Relaxed point defects in GeGa2Te2 (P-3m1)

Each is one defect in a periodic cell, named by the atoms that it adds and removes. Nearby atoms may have rearranged, and its site needn't be the most stable one. Unless it was free, the lattice is the bulk crystal's, which may come from another functional.

One interstitial Ga atom (Ga73Ge36Te72, charge +1), relaxed in r2SCAN+rVV10:
181
Lattice="12.1715 0 0 6.0858 10.5409 0 0 0 40.3768" pbc="T T T"
Ge 4.068 0.001 1.189
Ge 6.09 3.525 1.186
Ge 10.144 3.511 1.162
Ge 14.204 3.523 1.187
Ge 4.065 7.03 1.194
Ge 8.118 7.026 1.183
Ge 12.183 7.023 1.188
Ge 6.09 10.539 1.188
Ge 14.213 10.537 1.188
Ge 8.121 2.346 1.971
Ge 12.177 2.349 1.967
Ge 4.067 2.352 1.972
Ge 6.097 5.865 1.996
Ge 10.153 5.854 1.965
Ge 14.214 5.863 1.997
Ge 8.126 9.372 1.974
Ge 12.188 9.371 1.976
Ge 16.243 9.373 1.996
Ga 4.068 2.384 4.395
Ga 8.184 2.385 4.4
Ga 12.112 2.384 4.394
Ga 10.148 5.788 4.393
Ga 6.093 5.867 4.426
Ga 14.21 5.864 4.428
Ga 8.098 9.359 4.397
Ga 12.212 9.357 4.399
Ga 16.242 9.373 4.425
Te 2.013 1.191 5.631
Te 10.152 8.172 5.634
Te 6.105 1.183 5.65
Te 10.149 1.175 5.706
Te 4.066 4.694 5.706
Te 8.12 4.689 5.708
Te 12.178 4.689 5.71
Te 6.093 8.203 5.709
Te 14.215 8.204 5.707
Ga 4.05 0.005 7.516
Te 8.087 2.342 9.292
Te 12.137 2.343 9.295
Te 10.113 5.848 9.295
Te 6.061 5.856 9.303
Te 14.17 5.854 9.294
Te 16.204 9.372 9.305
Te 4.025 2.373 9.375
Te 8.071 9.357 9.352
Te 12.174 9.351 9.376
Ga 1.965 1.182 10.605
Ga 6.086 1.187 10.606
Ga 10.11 1.178 10.584
Ga 8.089 4.678 10.584
Ga 12.141 4.682 10.581
Ga 4.031 4.761 10.617
Ga 5.993 8.161 10.616
Ga 10.112 8.16 10.605
Ga 14.246 8.159 10.62
Ga 1.985 1.173 13.025
Ga 6.067 1.179 13.026
Ga 10.112 1.171 13.01
Ga 4.028 4.696 13.041
Ga 8.084 4.683 13.009
Ga 12.144 4.684 13.006
Ga 6.046 8.196 13.042
Ga 10.112 8.191 13.024
Ga 14.182 8.193 13.043
Te 4.027 2.343 14.266
Te 8.093 2.347 14.282
Te 12.135 2.349 14.277
Te 10.115 5.849 14.272
Te 6.064 5.853 14.292
Te 14.165 5.852 14.292
Te 8.085 9.369 14.273
Te 12.144 9.37 14.268
Te 16.199 9.381 14.297
Te 2.018 1.195 17.731
Te 6.076 1.195 17.731
Te 10.134 1.197 17.734
Te 4.049 4.708 17.733
Te 8.107 4.709 17.734
Te 12.161 4.708 17.735
Te 6.077 8.222 17.731
Te 10.134 8.222 17.733
Te 14.191 8.223 17.733
Ga 4.045 0.024 18.991
Ga 8.102 0.024 18.992
Ga 12.16 0.022 18.992
Ga 6.076 3.536 18.992
Ga 10.131 3.537 18.997
Ga 14.188 3.536 18.993
Ga 8.102 7.051 18.993
Ga 12.16 7.051 18.993
Ga 16.218 7.05 18.992
Ga 4.063 0.042 21.402
Ga 8.119 0.042 21.402
Ga 12.178 0.043 21.402
Ga 6.092 3.555 21.403
Ga 10.15 3.555 21.407
Ga 14.205 3.555 21.403
Ga 8.122 7.07 21.404
Ga 12.177 7.07 21.403
Ga 16.234 7.067 21.402
Te 4.062 2.381 22.656
Te 8.118 2.381 22.658
Te 12.177 2.381 22.66
Te 6.091 5.896 22.656
Te 10.148 5.895 22.659
Te 14.202 5.895 22.657
Te 8.118 9.41 22.657
Te 12.175 9.409 22.657
Te 16.233 9.408 22.654
Te 2.069 1.21 26.147
Te 6.126 1.21 26.148
Te 10.184 1.21 26.149
Te 4.097 4.723 26.148
Te 12.213 4.723 26.148
Te 6.128 8.238 26.149
Te 10.183 8.238 26.147
Te 14.241 8.238 26.148
Te 8.156 4.724 26.15
Ga 4.099 2.382 27.413
Ga 8.156 2.382 27.413
Ga 12.214 2.382 27.413
Ga 6.127 5.896 27.413
Ga 10.186 5.897 27.413
Ga 14.242 5.897 27.413
Ga 8.157 9.411 27.413
Ga 12.213 9.409 27.413
Ga 16.271 9.409 27.414
Ga 4.095 2.379 29.836
Ga 8.152 2.379 29.837
Ga 12.21 2.379 29.837
Ga 6.124 5.892 29.836
Ga 10.18 5.891 29.836
Ga 14.239 5.892 29.836
Ga 8.152 9.405 29.837
Ga 12.209 9.406 29.837
Ga 16.266 9.405 29.837
Te 2.066 1.205 31.102
Te 6.122 1.205 31.103
Te 10.18 1.206 31.102
Te 4.095 4.72 31.103
Te 8.151 4.719 31.104
Te 12.209 4.72 31.103
Te 6.122 8.232 31.103
Te 10.18 8.232 31.102
Te 14.236 8.232 31.103
Te 4.044 2.322 34.628
Te 8.099 2.321 34.622
Te 12.163 2.321 34.621
Te 6.069 5.839 34.618
Te 10.131 5.841 34.619
Te 14.19 5.84 34.619
Te 16.215 9.347 34.622
Te 8.101 9.352 34.627
Te 12.158 9.351 34.627
Ga 2.014 1.15 35.887
Ga 6.072 1.15 35.887
Ga 10.129 1.148 35.874
Ga 4.042 4.664 35.88
Ga 8.097 4.666 35.869
Ga 12.158 4.665 35.87
Ga 6.07 8.176 35.883
Ga 10.128 8.178 35.884
Ga 14.186 8.177 35.883
Ge 10.127 1.148 38.304
Ge 2.012 1.154 38.318
Ge 6.071 1.154 38.318
Ge 4.038 4.669 38.312
Ge 8.093 4.667 38.298
Ge 12.154 4.667 38.3
Ge 6.068 8.179 38.314
Ge 10.127 8.177 38.315
Ge 14.184 8.179 38.315
Ge 6.072 3.502 39.106
Ge 10.128 3.497 39.084
Ge 14.184 3.502 39.107
Ge 8.101 7.008 39.104
Ge 12.16 7.008 39.108
Ge 16.216 7.012 39.114
Ge 10.131 10.524 39.11
Ge 14.19 10.525 39.109
Ge 18.244 10.526 39.108

One interstitial Ga atom (Ga73Ge36Te72, charge -1), relaxed in r2SCAN+rVV10:
181
Lattice="12.1715 0 0 6.0858 10.5409 0 0 0 40.3768" pbc="T T T"
Ge 4.061 0.014 1.248
Ge 10.147 3.528 1.249
Ge 14.201 3.528 1.247
Ge 12.173 7.04 1.243
Ge 8.116 0.013 1.251
Ge 12.175 0.014 1.251
Ge 6.088 3.529 1.253
Ge 8.119 7.043 1.25
Ge 16.229 7.042 1.251
Ge 4.062 2.36 2.046
Ge 8.123 2.361 2.046
Ge 6.093 5.876 2.047
Ge 10.151 5.873 2.05
Ge 14.203 5.873 2.048
Ge 12.177 9.383 2.047
Ge 16.236 9.388 2.049
Ge 12.179 2.36 2.05
Ge 8.124 9.388 2.05
Ga 4.063 2.359 4.479
Ga 8.121 2.356 4.477
Ga 12.185 2.364 4.486
Ga 6.092 5.873 4.478
Ga 10.155 5.876 4.486
Ga 14.203 5.873 4.482
Ga 8.127 9.387 4.486
Ga 12.179 9.379 4.481
Ga 16.235 9.387 4.482
Te 6.092 1.183 5.735
Te 10.148 1.189 5.743
Te 4.063 4.703 5.738
Te 8.118 4.699 5.738
Te 6.09 8.213 5.743
Te 14.21 8.214 5.747
Te 2.038 1.189 5.755
Te 12.178 4.705 5.758
Te 10.151 8.216 5.757
Te 8.023 2.279 9.148
Te 6.047 5.731 9.15
Te 4.116 2.31 9.194
Te 12.174 2.296 9.226
Te 10.125 5.785 9.218
Te 14.189 5.795 9.24
Te 8.139 9.305 9.223
Te 12.162 9.301 9.241
Te 16.181 9.287 9.205
Ga 6.079 1.098 10.514
Ga 2.109 1.162 10.463
Ga 10.027 1.167 10.452
Ga 4.045 4.628 10.51
Ga 8.079 4.604 10.49
Ga 12.151 4.642 10.507
Ga 6.073 8.02 10.454
Ga 10.145 8.114 10.511
Ga 14.182 8.132 10.515
Ga 6.057 10.455 11.698
Ga 6.076 1.104 12.949
Ga 4.043 4.627 12.948
Ga 8.071 4.604 12.948
Ga 12.144 4.644 12.938
Ga 10.137 8.11 12.941
Ga 14.181 8.128 12.943
Ga 2.116 1.171 12.964
Ga 10.018 1.174 12.977
Ga 6.07 8.011 12.989
Te 12.174 2.29 14.193
Te 10.113 5.778 14.227
Te 14.183 5.788 14.213
Te 8.128 9.318 14.206
Te 12.156 9.301 14.206
Te 16.186 9.295 14.228
Te 4.111 2.315 14.267
Te 8.023 2.289 14.304
Te 6.047 5.725 14.305
Te 2.03 1.177 17.636
Te 12.174 4.684 17.633
Te 10.14 8.206 17.632
Te 6.092 1.177 17.664
Te 10.147 1.18 17.663
Te 4.061 4.696 17.663
Te 8.114 4.691 17.668
Te 6.09 8.208 17.662
Te 14.21 8.211 17.651
Ga 0.008 0.01 18.917
Ga 4.05 0 18.906
Ga 8.119 0.004 18.921
Ga 6.083 3.518 18.923
Ga 10.151 3.523 18.916
Ga 14.194 3.514 18.907
Ga 8.122 7.037 18.916
Ga 12.168 7.029 18.89
Ga 16.23 7.036 18.92
Ga 4.067 0.035 21.324
Ga 8.14 0.038 21.335
Ga 12.188 0.041 21.333
Ga 6.103 3.555 21.337
Ga 10.162 3.552 21.331
Ga 14.211 3.553 21.324
Ga 8.129 7.073 21.331
Ga 12.186 7.066 21.31
Ga 16.249 7.073 21.334
Te 4.068 2.377 22.59
Te 8.13 2.379 22.598
Te 12.184 2.378 22.603
Te 6.102 5.896 22.6
Te 10.156 5.894 22.588
Te 14.213 5.897 22.586
Te 8.123 9.407 22.606
Te 12.188 9.405 22.583
Te 16.248 9.407 22.608
Te 2.051 1.197 26.135
Te 6.112 1.199 26.134
Te 10.168 1.197 26.134
Te 4.082 4.713 26.134
Te 8.14 4.713 26.133
Te 12.196 4.712 26.135
Te 6.111 8.226 26.134
Te 10.167 8.225 26.135
Te 14.225 8.226 26.134
Ga 4.081 2.369 27.405
Ga 8.14 2.371 27.407
Ga 12.195 2.37 27.407
Ga 6.111 5.884 27.407
Ga 10.168 5.884 27.408
Ga 14.224 5.884 27.407
Ga 8.139 9.397 27.407
Ga 12.196 9.397 27.407
Ga 16.254 9.397 27.408
Ga 4.081 2.367 29.834
Ga 8.137 2.366 29.835
Ga 12.197 2.368 29.835
Ga 6.108 5.879 29.836
Ga 10.168 5.881 29.836
Ga 14.224 5.88 29.835
Ga 8.138 9.395 29.835
Ga 12.196 9.395 29.835
Ga 16.252 9.394 29.836
Te 2.052 1.196 31.104
Te 6.107 1.194 31.106
Te 10.166 1.196 31.103
Te 4.079 4.707 31.105
Te 8.137 4.708 31.102
Te 12.195 4.708 31.104
Te 6.109 8.222 31.103
Te 10.166 8.223 31.103
Te 14.222 8.221 31.105
Te 4.034 2.346 34.679
Te 8.093 2.345 34.672
Te 12.151 2.346 34.674
Te 6.064 5.858 34.673
Te 10.123 5.86 34.674
Te 14.178 5.859 34.673
Te 8.093 9.375 34.676
Te 12.148 9.373 34.675
Te 16.208 9.372 34.672
Ga 2.003 1.174 35.941
Ga 6.063 1.174 35.938
Ga 10.119 1.172 35.938
Ga 4.033 4.689 35.938
Ga 8.091 4.686 35.937
Ga 12.148 4.687 35.936
Ga 6.062 8.199 35.938
Ga 10.118 8.201 35.938
Ga 14.177 8.201 35.936
Ge 2.007 1.175 38.372
Ge 6.066 1.176 38.37
Ge 10.122 1.174 38.371
Ge 4.037 4.689 38.37
Ge 8.094 4.689 38.37
Ge 12.15 4.688 38.367
Ge 6.064 8.202 38.371
Ge 10.121 8.203 38.369
Ge 14.179 8.202 38.367
Ge 4.042 0.008 39.169
Ge 8.097 0.006 39.171
Ge 12.156 0.008 39.172
Ge 6.069 3.522 39.172
Ge 10.128 3.521 39.17
Ge 14.183 3.523 39.168
Ge 8.099 7.035 39.171
Ge 12.154 7.035 39.165
Ge 16.21 7.035 39.171

One interstitial Ge atom (Ga72Ge37Te72, charge -2), relaxed in r2SCAN+rVV10:
181
Lattice="12.1715 0 0 6.0858 10.5409 0 0 0 40.3768" pbc="T T T"
Ge 0.013 0.003 1.203
Ge 4.068 0.001 1.197
Ge 8.127 0.001 1.198
Ge 2.041 3.516 1.202
Ge 6.098 3.513 1.2
Ge 10.156 3.515 1.202
Ge 4.069 7.029 1.201
Ge 8.127 7.03 1.2
Ge 12.184 7.026 1.199
Ge 4.074 2.345 1.996
Ge 8.132 2.345 1.995
Ge 12.189 2.348 2.001
Ge 6.103 5.86 1.991
Ge 10.16 5.86 1.998
Ge 14.217 5.861 2
Ge 8.131 9.374 1.997
Ge 12.187 9.373 1.987
Ge 16.246 9.374 1.996
Ga 4.077 2.345 4.424
Ga 8.132 2.342 4.422
Ga 12.191 2.344 4.429
Ga 6.104 5.858 4.417
Ga 10.159 5.859 4.426
Ga 14.221 5.859 4.429
Ga 8.131 9.372 4.424
Ga 12.19 9.37 4.411
Ga 16.248 9.374 4.423
Te 2.046 1.172 5.673
Te 6.103 1.165 5.666
Te 10.159 1.173 5.673
Te 4.08 4.686 5.67
Te 8.126 4.683 5.667
Te 12.188 4.685 5.672
Te 6.101 8.195 5.669
Te 10.163 8.204 5.667
Te 14.214 8.205 5.668
Te 4.065 2.277 9.023
Te 8.07 2.276 9.028
Te 10.083 5.798 9.003
Te 14.223 5.787 8.997
Te 8.097 9.242 9.021
Te 16.222 9.242 9.02
Te 12.152 2.234 9.131
Te 12.154 9.293 9.119
Te 6.067 5.764 9.159
Ga 2.089 1.028 10.32
Ga 10.046 1.028 10.326
Ga 12.15 4.684 10.274
Ga 14.208 8.091 10.34
Ga 6.064 1.123 10.358
Ga 4.001 4.58 10.37
Ga 8.132 4.58 10.367
Ga 6.071 8.142 10.37
Ga 10.105 8.097 10.355
Ga 2.019 1.058 12.737
Ga 10.112 1.052 12.745
Ga 12.152 4.536 12.685
Ga 6.066 1.118 12.796
Ga 3.989 4.57 12.809
Ga 8.138 4.569 12.803
Ga 14.21 8.049 12.774
Ga 6.069 8.132 12.804
Ga 10.106 8.064 12.787
Ge 12.15 2.191 13.315
Te 10.168 5.737 14.042
Te 6.067 5.753 14.009
Te 12.163 9.27 13.988
Te 4.019 2.229 14.068
Te 8.116 2.235 14.069
Te 14.133 5.737 14.057
Te 8.107 9.278 14.058
Te 16.197 9.271 14.057
Te 12.227 2.709 15.773
Te 10.109 1.245 17.82
Te 4.036 4.734 17.832
Te 8.098 4.74 17.83
Te 6.066 8.254 17.822
Te 2.07 1.207 17.861
Te 6.085 1.2 17.92
Te 10.146 8.297 17.933
Te 14.17 8.311 17.919
Te 12.158 4.948 18.136
Ga 12.153 0.07 19.056
Ga 6.065 3.565 19.1
Ga 10.11 3.574 19.115
Ga 14.198 3.553 19.119
Ga 8.096 7.084 19.089
Ga 16.204 7.078 19.088
Ga 4.044 0.098 19.245
Ga 8.144 0.107 19.221
Ga 12.165 7.292 19.333
Ga 12.172 0.06 21.474
Ga 2.061 3.547 21.525
Ga 6.087 3.568 21.528
Ga 10.124 3.563 21.522
Ga 8.113 7.093 21.506
Ga 16.227 7.088 21.508
Ga 8.057 0.041 21.639
Ga 4.144 0.027 21.654
Ga 12.179 7.219 21.721
Te 8.108 2.427 22.842
Te 12.17 2.391 22.762
Te 6.086 5.921 22.775
Te 10.124 5.912 22.796
Te 14.219 5.895 22.804
Te 8.092 9.423 22.786
Te 16.256 9.418 22.793
Te 4.07 2.419 22.854
Te 12.187 9.467 23.1
Te 2.047 1.196 26.198
Te 6.102 1.221 26.236
Te 10.155 1.198 26.201
Te 4.076 4.719 26.214
Te 8.128 4.719 26.21
Te 12.185 4.712 26.197
Te 6.103 8.225 26.205
Te 10.151 8.223 26.208
Te 14.229 8.22 26.213
Ga 12.188 2.368 27.449
Ga 12.19 9.398 27.449
Ga 4.062 2.379 27.472
Ga 8.141 2.383 27.473
Ga 6.102 5.89 27.472
Ga 10.158 5.883 27.462
Ga 14.213 5.88 27.464
Ga 8.126 9.398 27.462
Ga 16.252 9.4 27.464
Ga 4.07 2.371 29.889
Ga 8.134 2.371 29.89
Ga 12.187 2.368 29.872
Ga 6.101 5.882 29.89
Ga 10.159 5.881 29.882
Ga 14.215 5.879 29.882
Ga 8.129 9.397 29.881
Ga 12.189 9.395 29.869
Ga 16.244 9.397 29.883
Te 10.162 8.225 31.15
Te 2.04 1.196 31.154
Te 6.101 1.192 31.152
Te 10.162 1.197 31.156
Te 4.07 4.71 31.161
Te 8.131 4.711 31.161
Te 12.186 4.706 31.154
Te 6.1 8.224 31.158
Te 14.212 8.222 31.152
Te 4.043 2.329 34.637
Te 8.1 2.327 34.638
Te 12.158 2.327 34.634
Te 6.073 5.842 34.641
Te 10.131 5.843 34.638
Te 14.187 5.842 34.637
Te 8.101 9.356 34.638
Te 12.158 9.355 34.636
Te 16.216 9.354 34.637
Ga 2.013 1.156 35.904
Ga 6.07 1.154 35.903
Ga 10.129 1.155 35.903
Ga 4.041 4.668 35.904
Ga 8.101 4.668 35.904
Ga 12.157 4.667 35.903
Ga 6.071 8.183 35.906
Ga 10.128 8.183 35.904
Ga 14.184 8.182 35.904
Ge 2.011 1.155 38.328
Ge 6.069 1.155 38.328
Ge 10.126 1.155 38.328
Ge 4.04 4.668 38.329
Ge 8.098 4.668 38.329
Ge 12.155 4.668 38.328
Ge 6.068 8.182 38.33
Ge 10.126 8.182 38.329
Ge 14.182 8.182 38.328
Ge 6.073 3.5 39.125
Ge 10.131 3.5 39.127
Ge 14.187 3.5 39.127
Ge 8.102 7.014 39.125
Ge 12.159 7.012 39.125
Ge 16.215 7.014 39.126
Ge 10.13 10.528 39.124
Ge 14.188 10.527 39.124
Ge 18.245 10.528 39.127

One interstitial Ge atom (Ga72Ge37Te72, charge -1, atomic moments summing to 0.6 μB), relaxed in r2SCAN+rVV10:
181
Lattice="12.1715 0 0 6.0858 10.5409 0 0 0 40.3768" pbc="T T T"
Ge 0.012 0 1.186
Ge 4.067 0.001 1.182
Ge 8.125 0 1.183
Ge 2.041 3.514 1.185
Ge 6.099 3.514 1.185
Ge 10.155 3.514 1.184
Ge 4.068 7.028 1.185
Ge 8.127 7.028 1.185
Ge 12.183 7.026 1.182
Ge 4.074 2.346 1.978
Ge 8.132 2.345 1.978
Ge 12.189 2.346 1.979
Ge 6.102 5.86 1.974
Ge 10.16 5.859 1.978
Ge 14.216 5.859 1.978
Ge 8.131 9.373 1.979
Ge 12.185 9.372 1.971
Ge 16.244 9.374 1.978
Ga 4.073 2.346 4.403
Ga 8.131 2.345 4.403
Ga 12.19 2.344 4.406
Ga 6.102 5.857 4.398
Ga 10.16 5.856 4.404
Ga 14.216 5.857 4.403
Ga 8.13 9.372 4.404
Ga 12.187 9.37 4.394
Ga 16.245 9.373 4.403
Te 6.1 1.167 5.649
Te 14.212 8.2 5.65
Te 2.045 1.171 5.659
Te 10.159 1.173 5.658
Te 4.074 4.688 5.654
Te 8.127 4.686 5.655
Te 12.187 4.683 5.659
Te 6.099 8.195 5.652
Te 10.16 8.199 5.651
Te 4.074 2.284 9.037
Te 8.104 9.238 9.043
Te 16.215 9.249 9.047
Te 8.081 2.276 9.056
Te 10.101 5.784 9.059
Te 14.212 5.779 9.06
Te 12.16 9.295 9.143
Te 12.149 2.239 9.175
Te 6.068 5.769 9.169
Ga 2.099 1.031 10.31
Ga 12.153 4.664 10.339
Ga 10.045 1.025 10.362
Ga 6.071 1.126 10.372
Ga 4.014 4.581 10.392
Ga 8.123 4.583 10.386
Ga 6.068 8.145 10.379
Ga 10.113 8.099 10.378
Ga 14.207 8.099 10.371
Ga 2.053 1.083 12.719
Ga 6.07 1.129 12.806
Ga 10.093 1.051 12.783
Ga 4.012 4.583 12.829
Ga 8.13 4.583 12.817
Ga 12.168 4.579 12.762
Ga 6.07 8.15 12.81
Ga 10.11 8.094 12.81
Ga 14.209 8.088 12.8
Ge 12.15 2.195 13.313
Te 6.076 5.778 14.038
Te 12.158 9.29 14.026
Te 4.032 2.238 14.087
Te 8.114 2.252 14.094
Te 10.153 5.757 14.075
Te 14.162 5.776 14.08
Te 8.106 9.311 14.063
Te 16.206 9.28 14.092
Te 12.573 2.632 15.756
Te 10.099 1.225 17.846
Te 4.01 4.725 17.816
Te 8.074 4.735 17.826
Te 6.055 8.238 17.828
Te 6.082 1.206 17.883
Te 10.14 8.267 17.896
Te 14.169 8.288 17.898
Te 2.079 1.152 18.014
Te 12.132 4.89 18.058
Ga 12.107 0.021 19.113
Ga 6.04 3.568 19.094
Ga 10.083 3.567 19.116
Ga 14.181 3.575 19.138
Ga 8.088 7.075 19.094
Ga 16.196 7.061 19.096
Ga 4.139 0.016 19.24
Ga 8.115 0.079 19.19
Ga 12.165 7.225 19.276
Ga 12.135 0.047 21.52
Ga 6.071 3.574 21.515
Ga 10.111 3.569 21.524
Ga 14.193 3.579 21.544
Ga 8.104 7.089 21.508
Ga 16.213 7.081 21.516
Ga 4.105 0.041 21.646
Ga 8.074 0.052 21.608
Ga 12.167 7.18 21.674
Te 4.046 2.42 22.819
Te 8.09 2.422 22.819
Te 12.148 2.393 22.77
Te 6.077 5.918 22.774
Te 10.116 5.912 22.792
Te 14.199 5.913 22.823
Te 8.087 9.424 22.784
Te 16.219 9.406 22.813
Te 12.179 9.465 23.002
Te 2.044 1.205 26.209
Te 6.101 1.22 26.236
Te 10.157 1.207 26.209
Te 4.074 4.721 26.222
Te 8.128 4.724 26.222
Te 12.185 4.718 26.21
Te 6.103 8.231 26.216
Te 10.152 8.231 26.221
Te 14.222 8.23 26.231
Ga 4.064 2.382 27.482
Ga 8.138 2.384 27.483
Ga 12.187 2.376 27.468
Ga 6.101 5.893 27.483
Ga 10.16 5.889 27.479
Ga 14.214 5.885 27.479
Ga 8.126 9.408 27.477
Ga 12.186 9.406 27.473
Ga 16.252 9.409 27.477
Ga 4.075 2.375 29.9
Ga 8.135 2.377 29.9
Ga 12.188 2.373 29.889
Ga 6.106 5.889 29.901
Ga 10.161 5.887 29.898
Ga 14.219 5.888 29.897
Ga 8.134 9.4 29.896
Ga 12.19 9.401 29.892
Ga 16.246 9.4 29.896
Te 2.044 1.201 31.157
Te 6.105 1.2 31.16
Te 10.161 1.2 31.159
Te 4.076 4.717 31.162
Te 8.133 4.716 31.166
Te 12.19 4.713 31.158
Te 6.103 8.231 31.162
Te 10.164 8.23 31.16
Te 14.215 8.23 31.161
Te 4.045 2.329 34.627
Te 8.099 2.327 34.627
Te 12.159 2.327 34.626
Te 6.073 5.842 34.629
Te 10.129 5.843 34.628
Te 14.187 5.843 34.626
Te 8.101 9.354 34.627
Te 12.158 9.355 34.623
Te 16.215 9.354 34.627
Ga 2.014 1.155 35.889
Ga 6.07 1.153 35.889
Ga 10.128 1.154 35.889
Ga 4.041 4.669 35.891
Ga 8.1 4.668 35.892
Ga 12.157 4.668 35.888
Ga 6.07 8.183 35.892
Ga 10.129 8.183 35.89
Ga 14.184 8.182 35.89
Ge 2.01 1.153 38.314
Ge 6.068 1.153 38.314
Ge 10.125 1.153 38.313
Ge 4.041 4.667 38.316
Ge 8.098 4.667 38.317
Ge 12.155 4.665 38.313
Ge 6.069 8.182 38.317
Ge 10.126 8.18 38.314
Ge 14.183 8.18 38.314
Ge 6.073 3.498 39.111
Ge 10.131 3.498 39.11
Ge 14.187 3.498 39.11
Ge 8.102 7.013 39.111
Ge 12.159 7.01 39.107
Ge 16.216 7.013 39.111
Ge 10.129 10.526 39.107
Ge 14.187 10.526 39.109
Ge 18.244 10.527 39.111

One interstitial Te atom (Ga72Ge36Te73, charge +2), loosely relaxed in r2SCAN+rVV10:
181
Lattice="12.1715 0 0 6.0858 10.5409 0 0 0 40.3768" pbc="T T T"
Ge 8.124 0.023 1.234
Ge 2.031 3.406 1.195
Ge 6.109 3.54 1.245
Ge 10.125 3.533 1.245
Ge 4.052 6.944 1.218
Ge 12.203 6.954 1.213
Ge 8.124 6.993 1.284
Ge 4.307 0.022 1.419
Ge 11.938 0.026 1.429
Ge 14.219 5.754 2.023
Ge 4.108 2.393 2.101
Ge 8.12 2.356 2.059
Ge 12.133 2.384 2.108
Ge 6.097 5.858 2.084
Ge 10.168 5.856 2.076
Ge 12.342 9.246 2.113
Ge 16.088 9.242 2.113
Ge 8.14 9.223 2.346
Ga 8.121 2.349 4.49
Ga 4.081 2.38 4.535
Ga 12.17 2.369 4.537
Ga 14.216 5.825 4.471
Ga 6.102 5.872 4.519
Ga 10.159 5.862 4.51
Ga 12.222 9.349 4.552
Ga 16.221 9.349 4.551
Ga 8.144 9.412 4.774
Te 6.103 1.167 5.755
Te 10.139 1.168 5.752
Te 2.039 1.261 5.84
Te 4.076 4.711 5.784
Te 8.13 4.685 5.756
Te 12.183 4.703 5.78
Te 14.221 8.137 5.8
Te 6.069 8.191 5.837
Te 10.207 8.174 5.834
Te 4.05 2.333 9.27
Te 8.103 2.332 9.263
Te 12.157 2.334 9.268
Te 6.078 5.845 9.273
Te 10.134 5.845 9.27
Te 14.189 5.844 9.273
Te 8.106 9.361 9.271
Te 12.165 9.361 9.27
Te 16.216 9.361 9.269
Ga 2.016 1.165 10.536
Ga 6.078 1.161 10.537
Ga 10.128 1.161 10.536
Ga 4.046 4.674 10.54
Ga 8.105 4.671 10.537
Ga 12.159 4.673 10.541
Ga 6.073 8.188 10.538
Ga 10.136 8.187 10.539
Ga 14.19 8.186 10.54
Ga 2.017 1.163 12.96
Ga 6.076 1.162 12.96
Ga 10.131 1.162 12.96
Ga 4.048 4.674 12.963
Ga 8.102 4.674 12.961
Ga 12.159 4.674 12.964
Ga 6.074 8.187 12.962
Ga 10.133 8.187 12.963
Ga 14.188 8.187 12.964
Te 4.047 2.332 14.218
Te 8.104 2.333 14.219
Te 12.16 2.331 14.219
Te 6.076 5.846 14.222
Te 10.13 5.845 14.22
Te 14.19 5.844 14.221
Te 8.103 9.361 14.215
Te 12.16 9.362 14.219
Te 16.217 9.361 14.216
Te 2.026 1.166 17.721
Te 6.083 1.168 17.719
Te 10.137 1.168 17.722
Te 4.053 4.68 17.719
Te 8.109 4.678 17.721
Te 12.17 4.68 17.721
Te 6.083 8.194 17.72
Te 10.139 8.197 17.72
Te 14.196 8.194 17.721
Ga 2.024 3.505 18.984
Ga 6.078 3.506 18.983
Ga 10.137 3.507 18.983
Ga 8.108 7.019 18.979
Ga 12.164 7.02 18.98
Ga 16.223 7.019 18.98
Ga 10.138 10.536 18.982
Ga 14.192 10.533 18.982
Ga 18.25 10.534 18.981
Ga 0.008 0.007 21.395
Ga 4.063 0.007 21.396
Ga 8.123 0.007 21.396
Ga 2.036 3.52 21.398
Ga 6.094 3.522 21.397
Ga 10.15 3.52 21.397
Ga 4.064 7.036 21.394
Ga 8.121 7.036 21.393
Ga 12.179 7.036 21.393
Te 4.063 2.346 22.654
Te 8.119 2.345 22.657
Te 12.175 2.346 22.657
Te 6.09 5.863 22.655
Te 10.147 5.861 22.653
Te 14.205 5.861 22.655
Te 8.117 9.374 22.657
Te 12.177 9.375 22.655
Te 16.235 9.374 22.657
Te 2.04 1.179 26.16
Te 6.097 1.181 26.157
Te 10.158 1.182 26.156
Te 4.069 4.696 26.155
Te 8.127 4.697 26.158
Te 12.185 4.695 26.155
Te 6.098 8.212 26.157
Te 10.155 8.212 26.156
Te 14.212 8.21 26.157
Ga 4.069 2.354 27.412
Ga 8.128 2.353 27.41
Ga 12.184 2.355 27.414
Ga 6.097 5.869 27.412
Ga 10.158 5.87 27.412
Ga 14.213 5.868 27.412
Ga 8.127 9.379 27.418
Ga 12.184 9.38 27.415
Ga 16.24 9.381 27.414
Ga 4.072 2.355 29.837
Ga 8.127 2.359 29.834
Ga 12.18 2.355 29.838
Ga 6.099 5.866 29.837
Ga 10.155 5.867 29.836
Ga 14.212 5.871 29.837
Ga 8.127 9.377 29.842
Ga 12.188 9.381 29.84
Ga 16.237 9.379 29.838
Te 2.039 1.182 31.105
Te 6.101 1.182 31.105
Te 10.149 1.18 31.105
Te 4.067 4.698 31.106
Te 8.126 4.698 31.107
Te 12.183 4.698 31.105
Te 6.093 8.207 31.106
Te 10.159 8.207 31.108
Te 14.212 8.208 31.114
Te 4.076 2.354 34.541
Te 12.109 2.372 34.544
Te 8.107 9.284 34.537
Te 8.094 2.407 34.583
Te 6.068 5.836 34.595
Te 10.131 5.841 34.598
Te 14.188 5.86 34.624
Te 12.176 9.38 34.627
Te 16.214 9.377 34.628
Ga 2 1.133 35.602
Ga 6.093 1.198 35.831
Ga 10.096 1.196 35.829
Ga 6.066 8.166 35.846
Ga 10.147 8.176 35.838
Ga 4.044 4.672 35.859
Ga 8.098 4.721 35.908
Ga 12.157 4.684 35.868
Ga 14.194 8.196 35.889
Ge 2.003 1.327 38.03
Ge 6.228 1.304 38.269
Ge 9.975 1.296 38.268
Ge 4.049 4.689 38.295
Ge 12.148 4.689 38.302
Ge 6.038 8.148 38.281
Ge 10.182 8.153 38.267
Ge 14.197 8.19 38.32
Ge 8.097 4.786 38.355
Ge 10.385 10.506 38.952
Ge 18 10.511 38.981
Ge 14.194 3.555 39.094
Ge 12.193 7.011 39.133
Ge 16.208 7.005 39.136
Ge 14.191 10.522 39.147
Ge 6.091 3.601 39.164
Ge 10.114 3.588 39.166
Ge 8.115 7.131 39.183
Te 2.033 0.004 40.37
